Relaxed structures from a DFT study of one Ar atom in amorphous HfO2

They can include metastable forms, forms that only their symmetry keeps from distorting, and reference structures, such as a clean host or a free molecule. Many lattices were held, and may come from another functional. Learned potentials proposed many of the starting structures, and made any amorphous part.

A cell of the film with one added Ar (1 Ar, 36 Hf and 72 O atoms), relaxed in r2SCAN+rVV10:
109
Lattice="10.9357 -0.0286 -0.0295 -0.025 11.1974 -0.152 -0.031 -0.1551 10.9693" pbc="T T T"
Hf 2.159 6.034 -0.041
O 3.479 8.927 -0.003
Hf 10.473 8.161 0.068
O 4.316 6.192 0.198
O 10.274 0.733 0.281
O 7.629 0.488 0.432
Hf 8.461 5.775 0.586
Ar 8.368 2.944 0.797
O 10.292 4.98 1.044
Hf 5.114 8.064 1.045
O 2.22 0.099 1.111
O 2.65 4.417 1.228
O 1.238 7.357 1.159
O 4.127 2.306 1.346
Hf 4.688 4.3 1.323
O 6.675 6.649 1.285
Hf 5.858 1.082 1.436
O 5.453 10.252 1.39
Hf 2.045 9.235 1.526
Hf 2.18 2.092 1.625
O 9.352 7.266 1.555
Hf 9.092 10.854 1.592
O 0.29 2.925 1.852
O 10.78 9.398 1.938
O 6.248 3.043 2.12
O 3.486 7.97 2.312
O 8.209 5.145 2.723
O 8.194 9.39 2.721
O 7.626 0.691 2.859
Hf 10.352 4.355 3.001
O 5.134 5.199 3.126
O 5.729 8.357 3.059
O 10.07 0.323 3.447
O 5.168 0.687 3.4
Hf 9.706 8.06 3.401
Hf 6.416 10.229 3.384
O 1.991 1.494 3.537
Hf 6.719 6.623 3.467
O 2.313 9.819 3.52
Hf 7.166 3.633 3.746
O 9.086 3.007 3.842
O 10.695 6.263 3.891
Hf 0.849 11.03 4.235
Hf 3.75 8.364 4.349
O 0.914 4.097 4.375
O 8.175 7.408 4.548
O 2.814 6.496 4.604
O 10.72 9.214 4.7
O 4.182 3.12 4.829
Hf 8.791 1.174 4.877
O 6.918 2.247 5.133
O 6.682 5.061 5.075
O 5.342 7.093 5.08
O 7.214 10.948 5.128
Hf 5.073 1.356 5.233
Hf 4.33 5.207 5.169
O 4.915 10.025 5.202
O 0.242 1.587 5.329
Hf 2.052 2.629 5.292
Hf 1.067 5.899 5.468
O 3.144 0.872 5.783
O 2.761 8.72 6.059
O 2.607 4.539 6.197
O 9.468 11 6.189
O 1.119 10.74 6.451
O 9.153 2.365 6.63
O 0.225 7.38 6.622
Hf 6.783 6.331 6.746
Hf 10.553 9.345 6.743
Hf 6.427 10.155 6.827
Hf 3.174 10.431 6.842
O 4.906 5.595 7.057
O 7.062 8.286 7.076
O 5.448 0.888 7.28
Hf 10.768 1.247 7.295
O 0.388 4.977 7.287
O 8.566 5.458 7.285
O 1.545 2.357 7.364
O 4.78 9.627 7.935
O 6.471 3.855 8.046
O 9.463 8.33 8.114
Hf 8.433 3.493 8.154
Hf 2.098 4.137 8.19
Hf 10.196 6.383 8.2
O 7.509 10.348 8.511
O 10.602 10.835 8.529
O 3.936 3.352 8.566
Hf 5.553 2.182 8.907
O 6.536 6.517 8.856
O 2.715 10.803 8.858
O 3.019 5.795 9.013
O 7.551 1.847 9.122
O 10.042 2.12 9.064
Hf 4.997 5.229 9.126
Hf 7.631 8.341 9.208
O 0.512 6.805 9.738
Hf 8.766 0.319 9.769
O 9.159 4.431 9.795
O 1.108 4.359 9.942
Hf 4.46 10.077 9.863
O 8.862 6.915 10.045
Hf 1.121 0.004 10.244
O 5.954 8.705 10.272
O 5.147 0.757 10.353
O 5.635 3.81 10.524
O 1.503 1.972 10.618
O 0.935 9.338 10.616
O 8.934 9.461 10.649
Hf 10.746 3.14 10.784

A cell of the film with one added Ar (1 Ar, 36 Hf and 72 O atoms), relaxed in r2SCAN+rVV10:
109
Lattice="10.9357 -0.0286 -0.0295 -0.025 11.1974 -0.152 -0.031 -0.1551 10.9693" pbc="T T T"
Hf 2.179 6.009 -0.074
O 3.522 9.153 -0.057
O 4.297 6.255 0.146
Hf 10.395 8.011 0.219
O 7.814 0.816 0.348
O 10.338 0.824 0.289
Hf 8.026 5.545 0.477
O 5.703 10.284 0.92
Hf 5.113 8.205 0.996
O 9.169 3.988 1.062
O 2.2 0.194 1.17
O 2.773 4.452 1.154
O 1.338 7.338 1.161
Hf 5.994 1.155 1.25
O 4.213 2.412 1.269
Hf 4.807 4.404 1.266
O 6.668 6.871 1.352
Hf 2.065 9.267 1.44
Hf 2.214 2.306 1.498
Hf 9.23 10.931 1.501
O 0.465 3.477 1.709
O 9.663 6.678 1.675
O 6.433 3.095 1.932
O 10.73 9.255 1.992
O 3.533 8.047 2.275
O 8.263 9.33 2.536
O 7.815 0.722 2.806
Hf 10.151 4.628 2.81
O 8.004 5.273 2.803
O 5.739 8.581 3.029
O 5.269 0.577 3.138
O 5.131 5.202 3.09
O 10.25 0.274 3.424
O 1.862 1.695 3.386
Hf 6.654 6.74 3.435
O 2.281 9.843 3.406
Hf 6.691 10.318 3.445
Hf 9.696 8.133 3.466
Hf 7.092 3.666 3.682
O 9.069 3.185 3.823
O 10.627 6.394 4.024
O 0.8 4.189 4.3
Hf 3.873 8.534 4.27
Hf 1.018 11.018 4.369
O 2.885 6.649 4.603
O 8.093 7.47 4.589
Hf 8.943 1.313 4.664
O 4.096 3.156 4.695
Hf 4.91 1.325 4.93
O 6.812 2.108 4.942
O 5.332 7.176 5.023
O 10.571 9.244 4.996
Hf 1.992 2.717 5.134
O 6.561 5.04 5.074
O 5.283 10.252 5.08
O 7.782 10.819 5.086
Hf 4.354 5.27 5.171
Hf 1.166 5.902 5.287
O 2.942 0.739 5.358
O 0.172 1.644 5.373
O 2.875 9.16 5.843
O 2.584 4.548 6.141
O 0.98 10.873 6.508
O 9.05 2.024 6.58
Hf 6.916 6.409 6.619
Hf 6.642 10.323 6.857
Hf 3.167 10.761 6.921
O 5.007 1.001 7.019
O 4.965 5.687 7.028
O 8.565 5.243 7.091
O 7.07 8.406 7.069
Hf 10.358 9.511 7.06
O 0.705 6.013 7.194
O 1.97 2.253 7.273
Hf 0.013 1.626 7.443
O 8.727 10.51 7.377
O 10.868 3.657 7.702
O 4.784 9.793 7.748
O 9.595 7.868 7.937
Hf 8.36 3.307 8.015
O 6.38 3.805 8.15
Hf 1.962 4.191 8.16
Ar 1.843 8.351 8.216
Hf 10.085 5.899 8.457
O 7.332 1.53 8.59
Hf 5.384 2.118 8.647
O 6.751 6.425 8.647
O 10.771 10.987 8.585
O 3.913 3.512 8.924
O 2.879 11.006 8.949
O 2.967 5.819 8.967
O 6.9 10.255 8.99
O 9.688 1.99 9.13
Hf 5.032 5.343 9.095
Hf 7.59 8.272 9.171
Hf 8.702 0.199 9.597
O 9.092 4.416 9.641
Hf 4.784 10.108 9.764
O 0.365 6.732 9.889
O 0.963 4.388 9.985
O 5.784 8.26 10.041
O 8.723 6.877 10.229
Hf 1.258 -0.006 10.319
O 5.191 0.921 10.258
O 1.427 2.017 10.542
O 8.952 9.46 10.54
Hf 10.518 3.03 10.741
O 6.207 4.495 10.734
O 0.797 9.336 10.695

A cell of the film with one added Ar (1 Ar, 36 Hf and 72 O atoms), relaxed in r2SCAN+rVV10:
109
Lattice="10.9357 -0.0286 -0.0295 -0.025 11.1974 -0.152 -0.031 -0.1551 10.9693" pbc="T T T"
Hf 2.212 6.045 -0.016
Hf 10.45 8.102 0.015
O 3.573 9.158 0.048
O 10.329 0.792 0.202
O 4.325 6.262 0.202
Hf 8.07 5.563 0.349
O 7.802 0.777 0.458
O 9.275 4.098 1.034
Hf 5.132 8.155 1.082
O 2.184 0.185 1.182
O 2.802 4.471 1.228
O 1.271 7.377 1.159
O 5.763 10.255 1.236
Hf 5.983 1.162 1.326
O 4.252 2.432 1.308
Hf 4.856 4.404 1.305
O 6.665 6.729 1.402
O 9.447 6.895 1.44
Hf 2.258 2.269 1.534
Hf 2.055 9.289 1.508
Hf 9.26 11.011 1.553
O 0.478 3.291 1.728
O 6.504 3.075 1.963
O 10.735 9.308 1.95
O 3.501 8.071 2.325
O 8.259 9.376 2.472
O 7.83 0.683 2.935
Hf 10.184 4.335 2.916
O 8.157 5.204 2.936
Hf 9.63 7.931 3.072
O 5.754 8.42 3.099
O 10.371 0.579 3.208
O 5.285 0.658 3.249
O 5.183 5.114 3.152
Hf 6.581 10.235 3.328
O 2.017 1.676 3.461
Hf 6.725 6.623 3.505
O 2.158 9.778 3.56
Hf 7.16 3.588 3.749
O 10.703 6.191 3.734
O 9.103 2.998 3.908
O 0.885 4.023 4.333
Hf 3.866 8.421 4.35
O 8.213 7.533 4.449
Hf 1.006 0.047 4.452
O 2.939 6.469 4.477
Hf 8.914 1.077 4.79
O 4.254 3.081 4.872
Hf 5.08 1.225 5.115
O 6.887 2.17 5.107
O 6.629 5.022 5.124
O 5.39 7.111 5.098
O 4.978 10.118 5.134
O 9.949 10.481 5.129
O 7.311 10.909 5.137
Hf 4.415 5.194 5.204
Hf 1.215 5.773 5.183
Hf 2.188 2.674 5.268
Ar 0.447 8.257 5.274
O 3.042 0.743 5.524
O 0.321 1.712 5.489
O 2.91 8.685 6.053
O 2.638 4.541 6.163
O 1.136 10.636 6.46
O 9.074 2.059 6.64
Hf 6.832 6.37 6.728
Hf 3.173 10.444 6.836
Hf 6.521 10.239 6.929
Hf 10.233 9.803 7.048
O 8.559 5.322 7.114
O 4.91 5.678 7.087
O 0.772 6.045 7.101
O 7.146 8.35 7.106
O 5.21 0.853 7.206
O 2.005 2.363 7.395
Hf 0.049 1.813 7.496
O 8.535 10.669 7.5
O 10.876 3.796 7.765
O 9.732 8.017 7.841
O 4.767 9.531 7.816
Hf 8.342 3.369 8.05
O 6.347 3.818 8.06
Hf 1.985 4.313 8.191
Hf 10.117 6.026 8.34
O 10.813 -0.06 8.657
Hf 5.391 2.131 8.757
O 6.692 6.451 8.752
O 2.869 10.848 8.874
O 7.345 1.761 8.96
O 3.919 3.537 9.004
O 2.99 5.896 9.024
O 6.796 10.321 9.043
Hf 5.011 5.338 9.145
O 9.717 2.071 9.162
Hf 7.591 8.337 9.187
O 9.124 4.495 9.616
Hf 8.678 0.295 9.657
O 0.452 6.745 9.797
Hf 4.743 10.065 9.755
O 1.062 4.396 10.071
O 8.792 6.907 10.052
O 5.88 8.327 10.202
Hf 1.293 0.009 10.263
O 5.119 0.856 10.348
O 8.985 9.483 10.411
O 1.49 2.003 10.55
O 0.897 9.349 10.627
Hf 10.597 3.066 10.728
O 6.219 4.435 10.717

A cell of the film (36 Hf and 72 O atoms), relaxed in r2SCAN+rVV10:
108
Lattice="10.9357 -0.0286 -0.0295 -0.025 11.1974 -0.152 -0.031 -0.1551 10.9693" pbc="T T T"
Hf 2.202 6.047 -0.062
O 3.59 9.208 0.017
O 4.321 6.289 0.167
Hf 10.424 8.043 0.21
O 10.342 0.808 0.288
O 7.813 0.79 0.371
Hf 8.062 5.564 0.499
O 9.203 4.003 1.085
Hf 5.145 8.212 1.059
O 2.189 0.2 1.194
O 2.793 4.468 1.154
O 1.351 7.364 1.187
O 5.799 10.278 1.169
Hf 6.002 1.169 1.287
O 4.227 2.424 1.274
Hf 4.827 4.415 1.271
O 6.679 6.841 1.396
Hf 2.23 2.301 1.523
Hf 2.081 9.286 1.48
Hf 9.207 10.955 1.527
O 0.491 3.466 1.743
O 9.656 6.725 1.668
O 6.463 3.106 1.911
O 10.737 9.298 1.981
O 3.538 8.068 2.315
O 8.255 9.357 2.552
O 7.782 0.751 2.825
O 8.048 5.266 2.839
Hf 10.167 4.608 2.857
O 5.168 5.146 3.122
O 5.739 8.51 3.098
O 5.247 0.672 3.2
O 10.208 0.312 3.445
O 1.871 1.682 3.426
Hf 9.693 8.139 3.447
Hf 6.596 10.307 3.369
Hf 6.679 6.709 3.489
O 2.264 9.818 3.49
Hf 7.093 3.662 3.681
O 9.072 3.165 3.843
O 10.662 6.407 4.014
Hf 3.844 8.483 4.328
O 0.794 4.182 4.353
Hf 0.979 11.051 4.36
O 2.913 6.573 4.552
O 8.125 7.473 4.59
Hf 8.883 1.313 4.709
O 4.098 3.13 4.769
Hf 4.933 1.316 5.023
O 6.822 2.157 4.989
O 10.521 9.294 4.971
O 6.592 5.035 5.099
O 5.339 7.148 5.076
O 5.144 10.196 5.087
O 7.639 10.841 5.065
Hf 2 2.712 5.178
Hf 4.37 5.238 5.199
Hf 1.187 5.921 5.305
O 2.959 0.723 5.435
O 0.166 1.642 5.409
O 2.796 8.912 5.987
O 2.583 4.554 6.17
O 1.003 10.826 6.501
O 9.037 2.057 6.62
Hf 6.898 6.389 6.67
Hf 6.624 10.27 6.834
Hf 3.162 10.593 6.886
Hf 10.331 9.546 7.032
O 5.141 0.922 7.097
O 4.956 5.663 7.057
O 7.136 8.378 7.077
O 8.581 5.304 7.15
O 0.752 6.118 7.21
O 1.962 2.278 7.308
O 8.718 10.583 7.329
Hf 0.022 1.656 7.464
O 10.884 3.717 7.698
O 4.793 9.663 7.745
O 9.642 7.925 7.977
Hf 8.386 3.355 8.059
O 6.389 3.818 8.121
Hf 1.986 4.212 8.184
Hf 10.143 5.944 8.469
O 10.776 10.995 8.577
Hf 5.425 2.118 8.694
O 6.71 6.468 8.699
O 7.379 1.651 8.792
O 6.913 10.289 8.945
O 2.852 10.866 8.899
O 3.929 3.496 8.952
O 2.991 5.834 8.985
O 9.751 2.015 9.148
Hf 5.036 5.335 9.118
Hf 7.631 8.292 9.186
Hf 8.722 0.231 9.615
O 9.141 4.444 9.672
Hf 4.788 10.075 9.717
O 0.43 6.786 9.884
O 0.983 4.414 10.008
O 5.874 8.345 10.145
O 8.757 6.884 10.222
Hf 1.267 -0.018 10.312
O 5.17 0.859 10.287
O 8.967 9.471 10.525
O 1.455 2.013 10.562
O 6.224 4.496 10.735
O 0.864 9.326 10.679
Hf 10.554 3.051 10.763

A cell of the film with one added Ar (1 Ar, 36 Hf and 72 O atoms), relaxed in r2SCAN+rVV10:
109
Lattice="10.7295 0.3546 -0.2047 0.3523 11.1842 -0.2628 -0.1963 -0.2633 11.0769" pbc="T T T"
O 8.049 9.123 -0.311
O 10.382 8.056 -0.066
O 10.244 11.034 0.027
O 3.896 4.499 0.35
O 1.232 2.234 0.441
O 5.714 9.969 0.498
Hf 0.804 6.118 0.706
O 9.138 3.643 0.88
Hf 6.547 8.143 0.937
O 5.1 6.658 1.004
Hf 5.135 0.783 1.132
O 7.508 5.612 1.062
Hf 1.235 0.051 1.2
Hf 8.957 1.596 1.189
O 2.563 7.176 1.234
Hf 9.765 9.451 1.321
Hf 5.686 4.595 1.409
O 3.099 0.692 1.487
Hf 2.853 3.01 1.463
O 7.007 1.626 1.611
O 1.654 4.606 1.734
O 4.833 2.707 2.002
O 1.151 9.575 1.956
O 10.281 6.043 2.149
O 8.176 8.329 2.114
O 9.086 11.081 2.363
O 0.107 1.11 2.509
Hf 8.774 4.679 2.664
O 5.635 8.438 2.695
Hf 4.02 7.139 2.792
O 6.831 4.068 3.097
O 4.659 5.221 3.101
O 5.511 0.236 3.17
O 8.744 2.547 3.196
O 10.319 8.694 3.18
O 3.414 9.066 3.488
Hf 6.687 2.016 3.641
O 2.429 3.263 3.583
Hf 1.081 4.887 3.712
O 2.138 6.698 3.876
Hf 1.476 8.8 3.899
Ar 2.81 0.666 4.044
Hf 9.824 0.946 3.993
O 7.834 6.181 4.13
Hf 8.591 8.125 4.095
Hf 5.196 9.922 4.087
O 10.063 4.639 4.28
O 0.897 10.541 4.731
O 5.322 3.018 4.806
O 4.701 6.966 4.8
O 6.971 9.192 4.824
Hf 5.961 5.144 4.853
O 7.957 0.999 5.082
O 10.028 7.13 5.247
Hf 3.4 3.31 5.366
O 10.592 1.989 5.584
O 1.95 4.761 5.622
O 7.916 3.765 5.724
O 9.305 9.496 5.689
O 5.46 0.155 5.77
Hf 3.02 6.514 5.944
O 1.788 8.252 5.907
Hf 8.952 5.545 5.992
O 3.455 10.312 6.071
Hf 7.719 10.706 6.088
O 4.405 4.891 6.25
O 2.875 1.807 6.499
O 6.961 6.046 6.563
Hf 1.282 0.402 6.672
Hf 10.683 8.39 6.776
Hf 9.129 2.618 6.874
O 10.2 4.318 7.106
Hf 4.349 0.41 7.447
O 4.133 7.564 7.358
O 0.887 9.938 7.523
O 1.5 6.573 7.594
O 8.501 0.793 7.682
O 9.685 6.756 7.723
Hf 2.886 9.136 7.912
O 6.709 11.043 7.856
Hf 5.883 6.759 8.148
O 5.103 2.251 8.202
O 7.187 8.369 8.211
O 2.496 0.285 8.398
O 0.089 1.358 8.356
O 9.743 9.245 8.538
O 4.623 9.949 8.464
O 8.07 3.329 8.584
Hf 0.719 5.02 8.553
O 2.162 3.49 8.82
Hf 10.269 11.159 8.952
Hf 6.919 1.654 9.097
O 4.505 5.501 9.136
Hf 8.848 7.605 9.416
Hf 4.209 3.551 9.525
O 7.44 6.101 9.49
Hf 6.25 9.685 9.551
Hf 1.693 1.631 9.667
O 2.659 8.362 9.702
O 10.039 5.313 10.014
O 5.387 7.784 9.992
O 1.36 10.908 10.011
O 1.766 5.729 10.124
O 8.582 1.332 10.209
Hf 8.136 4.402 10.349
O 5.939 0.488 10.437
O 6.186 3.411 10.478
Hf 3.472 6.78 10.516
O 3.54 1.877 10.565

A cell of the film with one added Ar (1 Ar, 36 Hf and 72 O atoms), relaxed in r2SCAN+rVV10:
109
Lattice="10.7295 0.3546 -0.2047 0.3523 11.1842 -0.2628 -0.1963 -0.2633 11.0769" pbc="T T T"
O 8.093 9.08 -0.3
O 10.433 8.079 -0.033
O 10.252 11.072 0.044
O 3.875 4.525 0.295
O 1.229 2.269 0.386
Ar 3.427 9.531 0.53
O 5.958 10.046 0.588
Hf 0.759 6.069 0.705
O 9.073 3.653 0.886
O 5.067 6.677 1.015
Hf 6.569 8.131 0.981
O 7.479 5.646 1.067
Hf 5.123 0.835 1.193
Hf 8.9 1.613 1.196
O 2.508 7.076 1.223
Hf 1.214 0.176 1.261
Hf 9.784 9.47 1.347
Hf 5.655 4.626 1.414
Hf 2.837 3.011 1.492
O 6.971 1.596 1.696
O 3.029 0.876 1.76
O 1.628 4.59 1.772
O 4.835 2.772 1.941
O 8.198 8.345 2.144
O 1.078 9.718 2.057
O 10.251 6.036 2.153
O 9.101 11.104 2.407
O 0.049 1.253 2.478
Hf 8.735 4.69 2.681
O 5.617 8.448 2.72
Hf 3.995 7.148 2.8
O 6.799 4.072 3.099
O 4.594 5.208 3.092
O 5.387 0.307 3.237
O 8.713 2.566 3.218
O 10.348 8.689 3.2
O 3.394 9.111 3.451
O 2.378 3.145 3.565
Hf 6.683 1.989 3.739
Hf 1.056 4.872 3.719
O 2.114 6.71 3.91
Hf 1.493 8.853 3.938
Hf 9.868 1.005 3.97
O 7.826 6.202 4.138
Hf 8.609 8.142 4.115
Hf 5.177 9.939 4.187
O 10.034 4.65 4.292
O 1.041 10.676 4.703
O 5.313 3.039 4.787
O 4.695 6.955 4.776
Hf 5.936 5.149 4.853
O 6.996 9.218 4.862
O 8.072 1.061 5.155
Hf 3.384 3.232 5.281
O 10.024 7.138 5.27
O 10.555 2.074 5.594
O 1.96 4.683 5.569
O 5.643 0.332 5.73
O 7.837 3.792 5.703
O 9.382 9.519 5.685
Hf 3.025 6.456 5.935
Hf 8.924 5.567 5.996
O 1.841 8.293 5.953
O 3.928 10.069 5.955
Hf 7.783 10.716 6.107
O 2.908 1.549 6.158
O 4.381 4.854 6.216
O 6.941 6.064 6.571
Hf 1.185 0.508 6.675
Hf 9.021 2.619 6.84
Hf 10.716 8.38 6.807
O 10.124 4.295 7.102
O 4.178 7.527 7.309
Hf 4.424 0.357 7.374
O 1.454 6.413 7.465
O 0.911 9.966 7.499
O 8.51 0.785 7.724
O 9.68 6.753 7.728
Hf 2.951 9.137 7.811
O 6.715 10.994 7.861
O 2.524 0.316 8.24
O 5.089 2.215 8.176
Hf 5.896 6.79 8.161
O 7.204 8.375 8.25
O 0.092 1.362 8.369
Hf 0.696 4.95 8.52
O 8.017 3.329 8.567
O 9.787 9.236 8.563
O 4.585 9.999 8.59
O 2.194 3.416 8.736
Hf 10.297 11.157 8.978
Hf 6.907 1.633 9.108
O 4.518 5.472 9.117
O 2.551 8.071 9.379
Hf 4.22 3.52 9.514
O 7.416 6.113 9.513
Hf 8.883 7.574 9.452
Hf 6.274 9.691 9.598
Hf 1.74 1.587 9.651
O 9.967 5.343 10.008
O 5.34 7.822 10.035
O 1.418 10.896 10.035
O 1.719 5.616 10.109
O 8.582 1.348 10.214
Hf 8.092 4.402 10.343
O 5.942 0.519 10.464
O 6.169 3.399 10.473
Hf 3.439 6.661 10.481
O 3.554 1.819 10.587

A cell of the film with one added Ar (1 Ar, 36 Hf and 72 O atoms), relaxed in r2SCAN+rVV10:
109
Lattice="10.7295 0.3546 -0.2047 0.3523 11.1842 -0.2628 -0.1963 -0.2633 11.0769" pbc="T T T"
O 8.021 9.131 -0.24
O 10.428 10.701 0.048
O 1.462 3.424 0.109
O 10.227 7.551 0.066
O 4.117 4.609 0.333
O 5.562 10.115 0.431
Hf 0.794 5.455 0.524
O 9.135 3.217 0.635
O 5.387 6.624 1.017
Hf 6.413 8.367 1.033
Hf 5.01 0.926 1.06
Hf 8.941 1.25 1.084
O 3.021 7.721 1.108
O 7.854 5.317 1.173
Hf 1.82 10.822 1.308
Hf 9.726 9.277 1.358
O 6.947 1.576 1.506
Hf 2.978 3.229 1.48
Hf 5.902 4.653 1.47
O 2.917 1.08 1.572
O 10.802 4.648 1.871
O 4.914 2.857 2.026
O 2.325 5.236 1.974
O 1.004 9.053 2.054
O 8.858 10.943 2.118
O 8.024 8.342 2.264
O 0.135 0.71 2.504
Hf 8.975 4.136 2.566
Hf 3.939 7.015 2.698
Ar 10.235 6.994 2.661
O 5.316 8.594 2.675
O 3.036 10.194 3.042
O 5.296 0.32 3.118
O 8.825 2.209 3.104
O 6.997 3.913 3.145
O 5.033 5.427 3.28
Hf 6.649 1.831 3.543
O 2.514 3.196 3.573
O 10.049 9.442 3.61
Hf 1.211 4.768 3.763
Hf 9.732 0.467 3.979
O 2.029 6.664 3.968
Hf 1.748 8.932 3.993
Hf 4.837 10.035 4.118
O 10.046 4.748 4.264
O 7.777 6.287 4.343
Hf 8.406 8.271 4.284
O 3.767 8.122 4.491
O 1.073 10.616 4.794
O 7.852 0.756 4.882
O 5.439 2.927 4.86
Hf 6.298 4.884 4.944
O 6.746 9.214 4.878
Hf 3.522 3.328 5.306
O 9.991 7.257 5.308
O 10.402 1.82 5.519
O 5.338 0.244 5.731
O 7.971 3.764 5.729
O 2.001 4.677 5.674
O 4.481 5.139 5.904
Hf 2.917 6.574 5.939
Hf 9.046 5.614 6.009
O 1.702 8.32 6.02
O 9.088 9.449 6.02
O 3.42 10.38 5.999
Hf 7.566 10.733 6.091
O 2.865 1.779 6.273
Hf 1.253 0.525 6.671
O 7.024 5.929 6.708
Hf 9.185 2.621 6.896
Hf 10.643 8.431 6.866
O 10.308 4.314 7.02
O 4.195 7.59 7.22
Hf 4.311 0.504 7.437
O 1.561 6.514 7.525
O 8.397 0.857 7.559
O 0.905 10.027 7.597
O 9.731 6.74 7.787
Hf 2.912 9.161 7.769
O 6.625 11.07 7.842
O 5.128 2.319 8.135
Hf 5.929 6.787 8.157
O 7.208 8.402 8.265
O 2.49 0.463 8.399
O 0.08 1.42 8.428
O 4.593 9.984 8.409
Hf 0.861 4.925 8.463
O 8.138 3.247 8.615
O 2.343 3.499 8.649
O 9.889 9.166 8.705
Hf 6.932 1.632 9.049
O 4.541 5.537 9.036
Hf 10.439 11.074 9.064
Hf 4.318 3.616 9.544
Hf 8.833 7.579 9.483
O 2.574 8.388 9.533
Hf 6.215 9.748 9.537
O 7.449 6.072 9.553
Hf 1.7 1.78 9.752
O 10.112 4.974 9.815
O 5.348 7.865 9.99
O 8.469 0.84 10.127
O 1.811 5.739 10.122
Hf 8.202 4.32 10.33
O 5.806 0.559 10.357
O 6.258 3.417 10.445
Hf 3.5 6.902 10.441
O 3.577 1.946 10.62
O 0.991 0.107 10.653

A cell of the film with one added Ar (1 Ar, 36 Hf and 72 O atoms), relaxed in r2SCAN+rVV10:
109
Lattice="10.7295 0.3546 -0.2047 0.3523 11.1842 -0.2628 -0.1963 -0.2633 11.0769" pbc="T T T"
O 7.906 9.052 -0.27
O 10.048 7.563 0.035
O 10.224 10.793 0.011
O 1.242 3.333 0.161
O 4.138 4.442 0.44
O 5.444 10.002 0.416
Hf 0.55 5.405 0.544
O 9.101 3.419 0.832
O 3.988 7.512 0.84
Ar 1.596 8.441 0.862
O 7.64 5.298 0.995
Hf 6.156 8.046 0.992
Hf 8.66 1.442 1.106
Hf 4.916 0.726 1.201
Hf 1.438 11.176 1.161
Hf 9.46 9.262 1.286
Hf 5.897 4.283 1.441
Hf 2.8 3.226 1.483
O 6.632 1.944 1.636
O 2.821 0.934 1.688
O 2.112 5.216 1.901
O 10.627 1.648 2.024
O 5.62 6.189 2.023
O 10.308 5.65 2.096
O 7.896 8.251 2.168
O 8.774 11.045 2.22
O 4.497 2.907 2.616
O 0.547 10.113 2.609
Hf 8.777 4.417 2.715
O 5.393 8.625 2.696
Hf 4.028 7.055 2.951
O 10.242 8.43 3.033
O 5.295 0.268 3.156
O 8.606 2.362 3.176
O 6.783 3.986 3.274
O 3.075 9.27 3.261
O 1.94 3.19 3.38
Hf 9.847 0.773 3.825
Hf 6.577 1.832 3.781
Hf 1.055 5.018 3.787
O 2.111 6.813 3.955
O 7.959 6.048 4.138
Hf 8.546 7.993 4.1
Hf 1.355 8.798 4.053
O 4.355 5.275 4.176
O 10.091 4.547 4.317
Hf 4.952 9.775 4.265
Hf 3.507 3.267 4.684
O 6.961 9.118 4.807
O 4.471 7.772 4.89
O 0.831 10.535 4.97
O 8.04 0.824 5.057
Hf 6.283 4.914 5.149
O 5.491 2.924 5.158
O 10.264 7.06 5.222
O 10.523 2.007 5.404
O 2.243 4.644 5.511
O 5.551 0.147 5.67
O 9.335 9.304 5.722
O 7.97 3.764 5.772
O 2.952 1.757 5.917
O 3.526 10.367 5.927
Hf 9.183 5.515 5.996
Hf 3.253 6.458 5.955
O 1.875 8.278 6.037
Hf 7.747 10.563 6.068
Hf 1.294 0.632 6.559
O 4.919 5.363 6.63
O 7.307 6.168 6.557
Hf 10.777 8.354 6.848
Hf 9.17 2.514 6.853
O 10.313 4.219 7.085
Hf 4.382 0.553 7.276
O 1.658 6.376 7.484
O 4.077 7.573 7.606
O 0.928 10.051 7.578
O 8.583 0.652 7.664
Hf 2.91 9.277 7.708
O 9.839 6.718 7.784
O 6.686 11.024 7.797
Hf 5.924 6.615 8.053
O 2.531 0.653 8.237
O 5.11 2.221 8.234
O 7.152 8.369 8.198
O 0.105 1.443 8.303
O 4.557 10.151 8.432
O 8.007 3.184 8.482
Hf 0.831 4.935 8.499
O 9.812 9.171 8.593
O 2.331 3.53 8.751
Hf 10.33 11.105 8.933
Hf 6.925 1.53 9.077
O 4.567 5.436 9.198
O 7.438 5.975 9.407
Hf 8.747 7.568 9.394
O 2.38 8.565 9.462
Hf 6.159 9.666 9.529
Hf 4.292 3.525 9.587
Hf 1.654 1.79 9.679
O 10.008 4.916 9.782
O 5.383 7.733 9.937
Hf 3.397 6.977 10.017
O 8.628 1.229 10.155
O 1.661 5.827 10.209
Hf 8.134 4.241 10.273
O 6.233 3.252 10.443
O 0.91 0.11 10.505
O 6.076 0.407 10.567
O 3.486 1.848 10.719
